Relaxed structures from a DFT study of an O vacancy near the interface of amorphous SiO2 on amorphous InGaZnO4

They can include metastable forms and reference structures, such as a clean host or a free molecule. Learned potentials proposed many of the starting structures, and made any amorphous part.

A reaction's end (Ga20H2In20O149Si35Zn20, charge +2), relaxed in r2SCAN:
246
Lattice="11 0 0 0 11 0 0 0 26.3236" pbc="T T T"
O 6.883 4.568 0.018
Si 9.336 10.111 0.097
O 4.754 10.305 0.072
O 7.642 9.997 0.166
O 6.732 1.916 0.44
O 9.789 0.576 0.454
Zn 0.473 5.81 0.55
O 1.558 7.502 0.517
Zn 8.85 2.163 0.597
O 4.647 3.781 0.601
Ga 6.287 0.174 0.724
O 2.166 2.529 0.732
O 2.099 10.441 0.825
In 5.41 5.83 0.94
O 9.575 6.047 0.999
O 6.658 7.496 1.147
O 10.016 9.063 1.165
In 8.648 7.594 1.888
Ga 0.914 8.763 1.877
Zn 3.011 3.903 1.973
In 1.899 1.038 2.191
O 9.059 3.287 2.15
O 1.085 4.774 2.176
O 6.044 10.814 2.49
O 4.294 5.449 2.691
Zn 4.606 9.416 2.665
Ga 10.701 3.66 2.829
O 2.705 8.491 2.823
O 10.959 7.537 3.098
O 5.985 2.883 3.17
O 0.715 10.277 3.16
O 0.467 2.071 3.322
O 3.505 10.967 3.344
Zn 7.848 2.555 3.415
O 3.143 2.571 3.458
Zn 3.654 7.03 3.737
O 8.147 8.562 3.658
Ga 5.544 4.549 3.788
Zn 0.817 5.961 3.838
Zn 7.438 10.327 3.802
O 6.999 5.675 3.906
In 5.034 1.242 4.019
Ga 2.247 9.862 4.134
O 8.542 0.9 4.166
O 5.113 8.274 4.249
O 10.368 4.6 4.46
In 10.623 0.643 4.602
Zn 6.828 7.455 4.832
In 9.946 8.226 4.792
O 2.394 6.179 4.951
Ga 2.521 2.214 5.165
In 8.402 4.977 5.343
O 6.229 10.932 5.268
O 1.694 0.574 5.424
O 4.761 4.597 5.46
O 7.302 3.198 5.566
O 2.577 9.054 5.709
O 10.143 9.982 5.78
O 4.202 1.871 5.936
O 8.594 6.981 5.869
Zn 5.062 9.397 5.919
O 0.187 7.115 6.144
O 10.133 1.914 6.245
Zn 10.863 3.714 6.231
In 7.936 1.234 6.277
O 1.856 3.578 6.287
Ga 3.136 4.977 6.252
Ga 1.923 7.538 6.498
Ga 5.652 3.518 6.728
O 6.18 7.991 6.896
O 9.463 4.793 7.265
In 2.009 10.527 7.271
O 3.136 6.426 7.414
O 6.155 1.841 7.53
Ga 9.95 6.677 7.48
O 4.221 10.162 7.527
Ga 4.524 0.986 7.687
O 6.556 4.928 7.678
Zn 9.883 9.953 7.693
O 7.894 10.657 7.812
O 4.028 3.942 7.934
Zn 5.311 6.547 7.992
Ga 7.425 8.811 7.971
Zn 10.469 1.745 8.246
O 1.623 8.64 8.201
O 2.765 1.292 8.336
O 9.166 8.196 8.279
O 0.295 0.008 8.441
O 8.582 2.196 8.351
Ga 2.448 3.1 8.502
Ga 7.968 3.976 8.525
O 0.62 3.289 8.843
O 0.322 6.204 8.784
Ga 7.043 1.184 9.172
In 2.234 6.994 9.394
O 4.39 7.536 9.465
O 5.12 0.638 9.613
Ga 10.742 4.716 9.65
O 6.782 8.874 9.709
In 4.734 9.561 9.668
O 6.748 3.091 9.812
Zn 5.02 3.959 9.926
O 8.899 4.907 9.857
Zn 0.888 9.637 9.938
O 3.213 3.124 10.318
O 6.072 5.669 10.717
O 2.837 10.107 10.693
O 7.675 0.501 10.802
O 3.164 5.743 10.775
In 3.121 1.129 10.851
In 8.35 9.457 10.932
O 10.277 10.233 10.858
O 1.317 8.031 11.121
Ga 7.862 5.756 11.155
Ga 4.67 6.712 11.268
O 9.692 2.423 11.375
O 0.332 4.943 11.423
Zn 2.219 4.262 11.549
O 8.844 7.264 11.581
In 7.656 2.452 11.652
Ga 10.538 0.834 11.758
O 1.237 1.532 11.885
O 4.696 8.506 11.981
O 5.633 2.638 12.194
In 0.175 6.86 12.391
O 7.845 4.475 12.542
Zn 10.102 3.904 12.572
In 2.632 8.918 12.65
O 3.563 1.21 12.981
O 7.471 9.383 12.978
O 4.553 5.781 13.164
Ga 5.639 9.436 13.307
O 9.921 0.03 13.407
Si 5.052 1.682 13.421
O 5.919 0.296 13.456
O 2.414 4.197 13.489
O 2.143 6.877 13.489
Zn 8.509 7.77 13.475
In 6.003 4.316 13.597
O 10.34 8.354 13.634
Zn 7.911 0.16 13.765
O 9.996 5.643 13.797
O 1.355 10.089 13.772
In 1.815 2.082 13.879
Si 3.09 5.626 13.946
O 8.193 2.041 14.043
O 10.789 2.817 14.069
Si 10.811 9.834 14.12
O 7.04 7.127 14.453
O 4.184 9.241 14.464
O 5.142 2.704 14.645
Si 9.473 2.445 14.954
Si 9.881 5.23 15.318
O 3.438 5.628 15.544
O 6.537 4.899 15.641
O 9.114 3.887 15.678
O 10.335 9.889 15.687
O 2.139 1.997 15.848
Si 7.139 6.397 15.834
H 8.728 6.229 16.029
Si 4.168 9.739 16.031
O 9.872 1.434 16.137
O 0.147 5.591 16.185
O 5.455 10.704 16.185
H 5.945 4.396 16.273
O 2.838 10.515 16.482
O 7.941 10.778 16.482
Si 9.562 10.931 16.645
Si 2.493 1.018 17.048
O 4.431 8.492 17.014
O 4.633 3.855 17.081
Si 3.583 5.107 17.068
Si 6.556 0.224 17.234
O 6.672 7.082 17.175
O 6.369 1.827 17.408
O 2.128 4.764 17.682
Si 0.649 5.426 17.725
O 3.788 1.516 17.919
Si 5.262 7.483 17.938
Si 5.017 2.54 17.978
O 4.335 6.173 18.032
O 1.29 0.94 18.119
O 9.99 10.707 18.171
O 0.682 6.945 18.267
O 10.587 4.524 18.529
O 6.436 10.546 18.694
Si 10.983 0.688 19.012
O 10.115 2.033 19.261
O 5.781 8.099 19.334
O 5.365 3.067 19.462
O 2.652 8.099 19.611
Si 1.21 7.37 19.732
Si 10.347 3.528 19.799
Si 5.877 9.637 19.911
O 4.348 9.973 20.328
O 0.39 0.023 20.411
O 3.13 3.982 20.438
O 0.201 8.391 20.468
O 1.369 6.003 20.563
O 0.668 3.493 20.71
Si 4.705 3.836 20.715
O 9.102 4.055 20.702
O 5.267 5.351 20.876
Si 3.359 8.824 20.891
Si 1.791 4.552 21.117
O 6.745 9.817 21.244
Si 0.638 9.718 21.317
O 2.196 9.55 21.737
O 4.092 7.663 21.756
O 4.948 3.004 22.069
Si 5.045 6.4 22.094
Si 8.822 3.954 22.299
O 6.514 6.952 22.416
O 7.526 3.042 22.565
O 1.95 4.713 22.704
O 10.817 9.848 22.673
Si 6.758 10.375 22.793
O 6.066 0.832 22.901
O 8.919 8.053 22.852
Si 6.103 2.429 23.041
O 10.165 3.406 23.007
O 8.572 5.415 23.01
O 8.335 10.62 23.11
Si 7.884 6.884 23.23
O 4.4 5.566 23.351
Si 9.446 9.495 23.408
O 6.091 9.35 23.825
Si 2.946 5.064 23.915
O 5.769 2.888 24.558
Si 10.576 3.438 24.58
O 2.376 6.353 24.73
O 0.749 2.356 24.826
O 2.989 3.703 24.804
O 7.6 6.924 24.837
O 9.734 9.461 24.988
O 2.998 0.93 25.142
O 2.835 9.098 25.078
O 10.911 4.933 25.165
O 9.136 3.176 25.325
Si 2.256 2.378 25.437
In 6.2 8.463 25.636
In 8.714 5.267 25.655
Si 2.761 7.588 25.71
Si 3.154 10.482 25.905
Si 5.951 3.231 26.127
O 4.315 7.3 26.193

A reaction's end (Ga20H2In20O149Si35Zn20, charge +2), relaxed in r2SCAN:
246
Lattice="11 0 0 0 11 0 0 0 26.3236" pbc="T T T"
O 6.891 4.545 0.041
Si 9.338 10.096 0.082
O 4.721 10.277 0.133
O 7.641 9.976 0.151
O 6.722 1.897 0.419
O 9.782 0.56 0.455
Zn 0.479 5.794 0.537
O 1.562 7.478 0.512
Zn 8.844 2.148 0.585
O 4.64 3.77 0.584
Ga 6.285 0.155 0.71
O 2.158 2.509 0.722
O 2.055 10.409 0.817
In 5.416 5.809 0.943
O 9.582 6.029 0.997
O 6.663 7.477 1.16
O 10.02 9.049 1.151
In 8.661 7.581 1.883
Ga 0.922 8.766 1.852
Zn 3.015 3.889 1.955
O 9.07 3.283 2.131
In 1.887 1.025 2.18
O 1.097 4.769 2.171
O 6.055 10.822 2.482
Zn 4.603 9.421 2.622
O 4.297 5.443 2.69
Ga 10.706 3.665 2.82
O 2.702 8.486 2.813
O 10.966 7.531 3.079
O 5.994 2.892 3.164
O 0.711 10.273 3.16
O 0.474 2.078 3.32
O 3.501 10.963 3.318
O 3.151 2.564 3.441
Zn 7.854 2.556 3.391
O 8.158 8.566 3.647
Zn 3.664 7.033 3.726
Ga 5.551 4.554 3.788
Zn 0.838 5.965 3.826
Zn 7.441 10.33 3.79
O 7.005 5.686 3.907
In 5.03 1.244 3.991
Ga 2.251 9.857 4.122
O 8.548 0.906 4.151
O 5.116 8.289 4.22
O 10.373 4.61 4.451
In 10.629 0.652 4.594
Zn 6.83 7.471 4.813
In 9.966 8.238 4.768
O 2.406 6.192 4.953
Ga 2.522 2.223 5.148
In 8.414 4.997 5.337
O 6.228 10.943 5.25
O 1.699 0.581 5.414
O 4.761 4.603 5.455
O 7.31 3.22 5.565
O 2.601 9.066 5.705
O 10.168 9.986 5.763
O 4.206 1.878 5.913
O 8.617 7.003 5.868
Zn 5.051 9.408 5.893
O 0.21 7.149 6.136
In 7.936 1.247 6.249
O 10.126 1.924 6.238
Zn 10.868 3.721 6.222
O 1.857 3.589 6.266
Ga 3.14 4.985 6.255
Ga 1.947 7.552 6.504
Ga 5.662 3.536 6.713
O 6.189 8 6.858
O 9.475 4.82 7.266
In 2.013 10.536 7.262
O 3.163 6.441 7.417
O 6.152 1.85 7.505
Ga 9.968 6.708 7.461
O 4.245 10.167 7.523
Ga 4.521 0.993 7.654
O 6.553 4.954 7.663
Zn 9.906 9.969 7.667
O 7.925 10.673 7.761
O 4.017 3.944 7.928
Ga 7.44 8.835 7.91
Zn 5.324 6.596 8.003
Zn 10.456 1.748 8.234
O 1.655 8.658 8.214
O 2.771 1.288 8.308
O 9.179 8.221 8.281
O 0.3 0.019 8.444
O 8.573 2.237 8.352
Ga 2.448 3.082 8.508
Ga 7.968 4.016 8.51
O 0.62 3.29 8.825
O 0.353 6.232 8.756
Ga 7.019 1.238 9.137
In 2.273 6.998 9.409
O 4.397 7.572 9.487
O 5.123 0.663 9.61
Ga 10.771 4.745 9.609
O 6.808 8.907 9.65
In 4.765 9.584 9.671
O 6.693 3.141 9.789
Zn 4.974 4.083 9.856
O 8.926 4.871 9.874
Zn 0.951 9.65 9.955
O 3.215 3.104 10.318
O 6.121 5.746 10.628
O 7.721 0.56 10.72
O 3.27 5.681 10.722
O 2.881 10.131 10.735
In 8.411 9.524 10.801
In 3.22 1.141 10.902
O 10.359 10.267 10.904
Ga 7.877 5.772 11.144
O 1.387 8.033 11.134
Ga 4.719 6.712 11.303
O 0.377 4.963 11.373
O 9.715 2.409 11.492
Zn 2.233 4.268 11.542
In 7.657 2.503 11.569
O 8.903 7.237 11.584
Ga 10.623 0.851 11.818
O 1.292 1.621 11.998
O 4.775 8.472 12.048
O 5.724 2.522 12.315
In 0.225 6.882 12.408
Zn 10.004 4.014 12.464
O 7.853 4.474 12.514
In 2.722 8.932 12.701
O 7.585 9.499 12.761
O 3.636 1.107 13.026
O 4.636 5.71 13.175
Zn 8.521 7.892 13.388
Ga 5.778 9.278 13.446
O 10 0.119 13.475
Si 5.123 1.558 13.519
O 2.438 4.206 13.492
O 2.228 6.868 13.46
O 5.976 0.175 13.649
Zn 7.975 0.212 13.633
O 10.355 8.387 13.649
In 6.083 4.186 13.784
O 10.134 5.607 13.76
O 1.382 10.082 13.777
In 1.961 2.111 13.925
Si 3.164 5.619 13.947
O 8.163 2.088 14.093
Si 10.843 9.858 14.151
O 10.738 3.147 14.353
O 6.816 7.794 14.392
O 4.175 9.191 14.519
O 5.108 2.593 14.736
Si 9.308 2.517 15.123
Si 10.37 4.694 15.052
O 6.677 5.284 15.417
O 3.475 5.649 15.55
Si 6.622 6.806 15.61
O 10.336 9.916 15.707
O 9.059 4.016 15.758
O 2.044 2.205 15.901
O 0.317 5.401 16.1
Si 4.049 9.771 16.053
O 9.784 1.446 16.204
H 8.848 7.293 16.234
O 5.437 10.549 16.317
O 2.784 10.73 16.288
H 8.702 6.574 16.41
O 7.93 10.695 16.602
Si 9.537 10.912 16.696
Si 2.479 1.156 17.033
O 6.298 7.478 16.981
O 4.657 3.863 17.072
Si 3.624 5.078 17.07
O 3.974 8.594 17.162
Si 6.533 0.171 17.31
O 6.38 1.782 17.382
O 2.185 4.698 17.709
Si 0.704 5.339 17.678
O 3.805 1.551 17.884
Si 5.059 2.568 17.934
Si 4.974 7.62 17.963
O 1.295 1.014 18.114
O 4.275 6.191 18.055
O 0.706 6.875 18.201
O 10.044 10.685 18.194
O 10.623 4.465 18.496
O 6.388 10.6 18.814
Si 0.018 0.69 19.025
O 10.107 2 19.302
O 5.636 8.152 19.332
O 5.393 3.051 19.445
O 2.636 8.068 19.628
Si 1.188 7.331 19.679
Si 10.362 3.511 19.791
Si 5.791 9.659 19.978
O 3.148 3.992 20.428
O 0.164 8.368 20.384
O 4.267 9.98 20.436
O 0.482 10.998 20.39
O 1.333 5.981 20.543
O 0.686 3.466 20.701
Si 4.724 3.821 20.689
O 9.123 4.06 20.692
O 5.297 5.33 20.881
Si 3.312 8.772 20.939
Si 1.798 4.542 21.098
Si 0.602 9.666 21.282
O 6.681 9.769 21.303
O 4.067 7.608 21.776
O 2.12 9.425 21.799
O 4.952 2.984 22.046
Si 5.043 6.363 22.102
Si 8.822 3.929 22.282
O 6.496 6.947 22.442
O 7.534 3 22.534
O 10.726 9.849 22.595
O 1.951 4.711 22.687
Si 6.695 10.351 22.839
O 6.029 0.82 22.932
O 8.9 8.021 22.864
Si 6.101 2.419 23.026
O 10.165 3.386 22.996
O 8.55 5.38 23.012
Si 7.872 6.849 23.238
O 8.269 10.582 23.168
O 4.409 5.52 23.359
Si 9.409 9.474 23.404
Si 2.947 5.029 23.905
O 6.002 9.347 23.874
O 5.783 2.91 24.54
Si 10.571 3.41 24.569
O 2.384 6.313 24.737
O 0.736 2.321 24.82
O 2.979 3.659 24.783
O 7.598 6.893 24.848
O 9.756 9.453 24.975
O 2.989 0.894 25.148
O 2.837 9.067 25.081
O 10.909 4.901 25.163
O 9.127 3.151 25.309
Si 2.244 2.345 25.427
In 6.199 8.424 25.649
In 8.718 5.238 25.659
Si 2.767 7.555 25.708
Si 3.135 10.448 25.914
Si 5.948 3.221 26.115
O 4.318 7.273 26.199

A reaction's end (Ga20H2In20O149Si35Zn20, charge +2), relaxed in r2SCAN:
246
Lattice="11 0 0 0 11 0 0 0 26.3236" pbc="T T T"
O 6.895 4.546 0.007
Si 9.335 10.101 0.102
O 7.639 9.984 0.176
O 4.725 10.281 0.156
O 6.73 1.904 0.407
O 9.782 0.565 0.471
O 1.572 7.478 0.516
Zn 8.846 2.159 0.609
O 4.65 3.768 0.574
Zn 0.476 5.798 0.569
Ga 6.293 0.169 0.722
O 2.162 2.52 0.731
O 2.049 10.417 0.808
In 5.436 5.811 0.924
O 9.574 6.029 1.013
O 6.677 7.481 1.174
O 10.026 9.051 1.162
In 8.671 7.59 1.913
Ga 0.933 8.774 1.858
Zn 3.031 3.904 1.95
In 1.874 1.029 2.179
O 9.092 3.24 2.191
O 1.098 4.767 2.201
O 6.076 10.85 2.497
Zn 4.611 9.444 2.609
O 4.329 5.449 2.678
O 2.706 8.501 2.812
Ga 10.723 3.656 2.869
O 10.976 7.528 3.085
O 6.048 2.907 3.181
O 0.729 10.299 3.151
O 3.503 10.986 3.292
O 0.524 2.092 3.402
O 3.193 2.599 3.44
Zn 7.891 2.513 3.469
Zn 3.691 7.048 3.699
O 8.198 8.598 3.688
Ga 5.585 4.573 3.78
O 7.045 5.697 3.918
Zn 0.84 5.963 3.861
Zn 7.412 10.336 3.853
In 5.028 1.272 3.968
Ga 2.263 9.876 4.124
O 5.145 8.301 4.187
O 8.583 0.863 4.251
O 10.383 4.588 4.505
In 10.666 0.645 4.664
Zn 6.846 7.483 4.815
In 10.005 8.23 4.795
O 2.445 6.202 4.933
Ga 2.54 2.272 5.134
O 6.165 10.978 5.264
O 1.776 0.615 5.415
In 8.428 5.007 5.364
O 4.803 4.655 5.452
O 7.325 3.217 5.61
O 2.688 9.073 5.691
O 10.626 9.882 5.798
O 4.252 1.971 5.912
O 8.641 7.018 5.89
Zn 5.026 9.409 5.883
O 0.247 7.046 6.122
Ga 3.173 5.012 6.247
In 7.932 1.268 6.347
O 10.139 1.896 6.326
O 1.873 3.614 6.286
Zn 10.866 3.695 6.294
Ga 1.966 7.568 6.466
Ga 5.665 3.54 6.705
O 6.201 8.005 6.829
In 1.983 10.538 7.243
O 9.451 4.818 7.316
O 3.201 6.474 7.399
Ga 10.021 6.68 7.488
O 4.25 10.205 7.533
O 8.14 10.513 7.464
Ga 4.507 1.025 7.596
O 6.142 1.868 7.604
Zn 10.011 9.886 7.636
O 6.535 4.952 7.702
Ga 7.514 8.804 7.846
O 4.005 3.968 7.906
Zn 5.343 6.64 7.98
O 1.626 8.642 8.159
O 2.769 1.307 8.278
Zn 10.386 1.706 8.342
O 9.227 8.16 8.316
O 8.506 2.245 8.439
O 0.315 0.012 8.502
Ga 2.418 3.101 8.451
Ga 7.977 4.067 8.566
O 0.592 3.27 8.813
O 0.4 6.183 8.773
Ga 6.855 1.474 9.376
In 2.303 7.008 9.371
O 4.399 7.674 9.438
O 6.841 9.075 9.56
In 4.779 9.661 9.641
O 5.071 0.735 9.684
Ga 10.796 4.72 9.661
Zn 4.956 4.249 9.758
O 6.672 3.294 9.923
Zn 0.942 9.618 9.938
O 8.966 4.823 9.981
O 3.173 3.117 10.278
O 6.261 5.983 10.53
O 3.499 5.664 10.568
O 2.814 10.154 10.674
O 7.714 0.687 10.824
In 3.175 1.157 10.801
In 8.392 9.617 10.803
O 10.386 10.236 10.958
O 1.417 7.988 11.102
Ga 7.946 5.824 11.224
Ga 4.821 6.847 11.205
O 9.868 2.362 11.422
O 0.55 4.981 11.364
Zn 2.455 4.397 11.521
O 8.992 7.298 11.572
In 7.864 2.697 11.708
Ga 10.698 0.779 11.895
O 4.769 8.54 12.027
O 1.29 1.778 12.229
O 5.864 2.45 12.356
Zn 0.049 3.465 12.438
In 0.141 6.914 12.37
O 7.628 4.61 12.599
In 2.713 8.967 12.677
O 7.566 9.478 12.747
O 3.728 0.897 12.847
O 4.545 5.767 13.137
Si 5.157 1.448 13.424
Zn 8.536 7.881 13.418
O 9.984 0.142 13.518
O 2.408 4.253 13.478
O 2.162 6.921 13.464
Ga 5.79 9.195 13.507
Zn 7.975 0.199 13.588
In 5.856 4.225 13.672
O 10.026 5.736 13.724
O 10.359 8.439 13.678
O 1.377 10.134 13.732
O 6.014 0.134 13.8
In 2.422 2.129 14.048
O 8.176 2.108 14.007
Si 3.1 5.698 13.957
Si 10.859 9.89 14.185
O 6.758 7.665 14.309
O 10.686 3.264 14.382
O 4.706 2.564 14.537
O 4.14 9.185 14.505
Si 10.237 4.817 14.981
Si 9.289 2.554 15.065
O 6.694 5.22 15.415
O 3.437 5.651 15.542
O 8.918 4.061 15.684
H 7.507 4.671 15.661
Si 7.066 6.832 15.665
O 10.399 10 15.749
H 8.524 6.872 15.901
O 1.95 2.121 15.966
O 0.181 5.429 16.097
Si 4.02 9.699 16.062
O 9.715 1.516 16.195
O 2.761 10.667 16.325
O 5.401 10.473 16.362
O 7.907 10.721 16.535
Si 9.509 10.966 16.686
O 6.315 7.4 16.929
O 4.555 3.795 17.006
Si 2.427 1.076 17.091
Si 3.582 5.071 17.061
O 3.954 8.485 17.121
Si 6.515 0.151 17.287
O 6.301 1.765 17.31
O 2.12 4.734 17.668
Si 0.63 5.365 17.654
O 3.756 1.5 17.927
Si 4.991 2.538 17.918
Si 5.019 7.552 17.898
O 4.305 6.123 18.054
O 1.254 0.929 18.177
O 0.652 6.891 18.2
O 9.938 10.737 18.207
O 10.578 4.479 18.498
O 6.436 10.613 18.808
Si 10.94 0.686 19.065
O 10.073 2.028 19.316
O 5.654 8.141 19.266
O 5.37 3.07 19.397
O 2.614 8.063 19.596
Si 1.167 7.332 19.67
Si 10.345 3.535 19.8
Si 5.808 9.636 19.933
O 3.144 3.995 20.424
O 0.156 8.364 20.401
O 4.278 9.97 20.361
O 0.355 10.996 20.445
O 1.327 5.982 20.532
O 0.68 3.472 20.692
Si 4.724 3.826 20.667
O 9.122 4.092 20.719
O 5.301 5.332 20.86
Si 3.315 8.778 20.884
Si 1.793 4.547 21.092
Si 0.594 9.657 21.302
O 6.668 9.733 21.283
O 4.072 7.618 21.733
O 2.141 9.465 21.744
O 4.975 2.976 22.011
Si 5.038 6.369 22.077
Si 8.827 3.935 22.307
O 6.493 6.939 22.436
O 7.548 2.991 22.544
O 1.942 4.713 22.682
O 10.78 9.784 22.662
Si 6.715 10.338 22.808
O 6.047 0.808 22.899
O 8.9 8.007 22.872
Si 6.108 2.406 23.008
O 10.173 3.397 23.017
O 8.539 5.373 23.056
O 8.297 10.572 23.107
Si 7.858 6.849 23.25
O 4.398 5.525 23.33
Si 9.416 9.457 23.411
Si 2.942 5.038 23.895
O 6.042 9.351 23.875
O 5.772 2.891 24.521
Si 10.583 3.417 24.589
O 2.393 6.326 24.728
O 0.746 2.323 24.831
O 2.98 3.672 24.782
O 7.582 6.903 24.858
O 9.719 9.453 24.99
O 2.851 9.074 25.085
O 3.007 0.906 25.16
O 10.925 4.908 25.183
O 9.143 3.159 25.335
Si 2.255 2.355 25.434
In 8.728 5.255 25.655
Si 2.775 7.56 25.708
In 6.211 8.44 25.661
Si 3.142 10.455 25.92
Si 5.952 3.219 26.093
O 4.329 7.279 26.197

A reaction's end (Ga20H2In20O149Si35Zn20, charge +2), relaxed in r2SCAN:
246
Lattice="11 0 0 0 11 0 0 0 26.3236" pbc="T T T"
O 6.903 4.543 0.025
O 7.654 9.979 0.146
Si 9.351 10.095 0.087
O 4.726 10.27 0.141
O 6.732 1.895 0.404
O 9.794 0.557 0.473
O 1.573 7.467 0.507
Zn 8.848 2.144 0.59
O 4.651 3.768 0.574
Zn 0.487 5.784 0.551
Ga 6.297 0.154 0.7
O 2.158 2.504 0.712
O 2.053 10.402 0.795
In 5.438 5.808 0.939
O 9.589 6.008 1.011
O 10.029 9.036 1.145
O 6.691 7.472 1.162
Ga 0.931 8.758 1.846
Zn 3.023 3.89 1.935
In 8.686 7.573 1.901
In 1.871 1.016 2.162
O 9.08 3.238 2.163
O 1.099 4.755 2.184
O 6.067 10.828 2.472
Zn 4.598 9.425 2.589
O 4.311 5.439 2.676
Ga 10.712 3.65 2.841
O 2.695 8.484 2.804
O 10.967 7.514 3.072
O 0.718 10.28 3.131
O 6.027 2.891 3.162
O 3.497 10.963 3.278
O 0.506 2.081 3.368
Zn 7.874 2.509 3.433
O 3.176 2.57 3.411
Zn 3.673 7.034 3.704
O 8.188 8.574 3.67
Ga 5.56 4.55 3.776
Zn 0.835 5.951 3.845
Zn 7.406 10.312 3.813
O 7.018 5.679 3.903
In 5.019 1.25 3.951
Ga 2.251 9.865 4.112
O 8.566 0.85 4.202
O 5.131 8.288 4.174
O 10.365 4.586 4.472
In 10.647 0.629 4.62
Zn 6.83 7.465 4.797
In 9.994 8.217 4.779
O 2.426 6.19 4.937
Ga 2.519 2.246 5.108
O 6.172 10.951 5.238
In 8.41 4.991 5.341
O 1.749 0.586 5.379
O 4.768 4.623 5.441
O 7.306 3.2 5.584
O 2.652 9.054 5.681
O 10.554 9.887 5.785
O 4.223 1.932 5.88
O 8.627 7.003 5.875
Zn 5.019 9.391 5.867
O 0.234 7.059 6.118
O 1.846 3.592 6.24
Zn 10.854 3.679 6.248
Ga 3.141 4.981 6.246
In 7.912 1.236 6.29
O 10.119 1.879 6.28
Ga 1.958 7.549 6.478
Ga 5.637 3.521 6.692
O 6.173 7.971 6.815
In 1.945 10.514 7.216
O 9.451 4.801 7.276
O 3.189 6.446 7.402
O 6.107 1.826 7.532
Ga 10 6.669 7.464
O 4.24 10.163 7.516
O 8.078 10.518 7.507
Ga 4.462 0.99 7.576
Zn 9.963 9.88 7.627
O 6.524 4.944 7.655
Ga 7.479 8.777 7.828
O 3.978 3.933 7.906
Zn 5.303 6.605 7.972
O 2.727 1.27 8.219
O 1.643 8.633 8.18
Zn 10.374 1.69 8.281
O 9.198 8.147 8.303
O 8.487 2.231 8.38
Ga 2.404 3.048 8.472
Ga 7.953 4.045 8.506
O 0.284 10.989 8.482
O 0.395 6.178 8.741
O 0.572 3.246 8.786
Ga 6.825 1.423 9.249
In 2.295 6.983 9.389
O 4.395 7.601 9.481
O 5.032 0.707 9.646
Ga 10.782 4.708 9.603
O 6.811 9.001 9.554
In 4.746 9.615 9.625
O 6.623 3.246 9.841
Zn 4.879 4.178 9.829
O 8.941 4.831 9.896
Zn 0.944 9.649 9.954
O 3.143 3.074 10.283
O 6.205 5.866 10.611
O 7.662 0.647 10.702
O 3.395 5.621 10.65
In 8.378 9.638 10.718
O 2.859 10.133 10.739
In 3.205 1.14 10.938
O 10.344 10.273 10.929
O 1.4 8.01 11.101
Ga 7.93 5.786 11.163
O 0.423 4.96 11.349
Ga 4.77 6.752 11.289
O 9.737 2.4 11.51
Zn 2.272 4.286 11.528
In 7.687 2.572 11.61
O 8.999 7.216 11.594
Ga 10.64 0.84 11.862
O 1.298 1.611 12.048
O 4.776 8.499 12.043
O 5.746 2.536 12.336
In 0.189 6.898 12.369
Zn 10.102 3.99 12.471
O 7.862 4.505 12.546
In 2.721 8.927 12.69
O 7.57 9.53 12.68
O 3.659 1.123 13.05
O 4.652 5.736 13.162
Zn 8.524 7.957 13.329
O 2.236 6.87 13.424
Ga 5.777 9.303 13.437
O 10.002 0.104 13.507
Si 5.149 1.577 13.538
O 2.469 4.214 13.474
Zn 7.987 0.214 13.627
O 5.998 0.189 13.681
O 10.196 5.57 13.741
O 10.36 8.376 13.684
In 6.086 4.22 13.801
O 1.387 10.066 13.782
Si 3.179 5.637 13.931
In 1.992 2.133 13.954
O 8.191 2.091 14.084
Si 10.854 9.845 14.179
O 10.772 3.129 14.38
O 6.847 7.86 14.382
O 4.181 9.207 14.518
O 5.13 2.616 14.753
Si 9.323 2.516 15.129
Si 10.399 4.687 15.055
O 6.686 5.346 15.412
O 3.481 5.657 15.535
Si 6.665 6.87 15.604
O 9.072 4.021 15.747
O 10.359 9.916 15.738
O 2.071 2.241 15.928
O 0.324 5.413 16.108
Si 4.055 9.788 16.052
O 9.783 1.448 16.22
H 8.818 7.322 16.194
H 8.685 6.59 16.332
O 5.445 10.56 16.326
O 2.796 10.757 16.282
O 7.941 10.69 16.618
Si 9.548 10.913 16.716
Si 2.497 1.174 17.047
O 6.317 7.545 16.968
O 4.668 3.871 17.065
Si 3.644 5.094 17.058
O 3.971 8.613 17.163
Si 6.543 0.179 17.317
O 6.396 1.791 17.38
O 2.207 4.728 17.71
Si 0.72 5.354 17.684
O 3.825 1.561 17.901
Si 5.077 2.582 17.933
O 4.314 6.206 18.029
Si 4.99 7.646 17.952
O 1.308 1.022 18.12
O 0.713 6.89 18.207
O 10.055 10.693 18.214
O 10.647 4.47 18.5
O 6.393 10.618 18.825
Si 0.034 0.7 19.038
O 10.123 2.009 19.312
O 5.644 8.166 19.329
O 5.418 3.073 19.438
O 2.65 8.069 19.637
Si 1.198 7.341 19.686
Si 10.383 3.519 19.796
Si 5.801 9.668 19.985
O 0.509 0.009 20.399
O 3.169 4.015 20.417
O 0.177 8.381 20.39
O 4.278 9.985 20.449
O 1.336 5.988 20.546
O 0.709 3.469 20.703
Si 4.744 3.835 20.683
O 9.144 4.073 20.694
O 5.322 5.34 20.884
Si 3.327 8.773 20.949
Si 1.817 4.551 21.096
Si 0.62 9.676 21.291
O 6.696 9.767 21.307
O 4.083 7.609 21.784
O 2.135 9.425 21.81
O 4.964 2.988 22.035
Si 5.064 6.367 22.109
Si 8.836 3.936 22.283
O 7.545 3.01 22.528
O 6.514 6.957 22.451
O 10.74 9.864 22.6
O 1.976 4.714 22.683
Si 6.708 10.355 22.841
O 6.043 0.825 22.919
O 8.92 8.029 22.865
Si 6.112 2.423 23.016
O 10.175 3.387 22.999
O 8.568 5.386 23.015
Si 7.893 6.856 23.242
O 8.281 10.588 23.17
O 4.433 5.517 23.362
Si 9.424 9.483 23.406
Si 2.97 5.023 23.905
O 6.015 9.358 23.882
O 5.79 2.909 24.529
Si 10.584 3.406 24.571
O 2.408 6.303 24.74
O 0.749 2.313 24.808
O 2.995 3.649 24.774
O 7.622 6.9 24.851
O 9.773 9.464 24.976
O 3.004 0.888 25.14
O 2.854 9.056 25.074
O 10.925 4.896 25.168
O 9.142 3.146 25.316
Si 2.256 2.336 25.417
In 8.734 5.238 25.659
Si 2.783 7.548 25.708
In 6.221 8.423 25.653
Si 3.144 10.44 25.906
Si 5.958 3.219 26.103
O 4.336 7.274 26.204
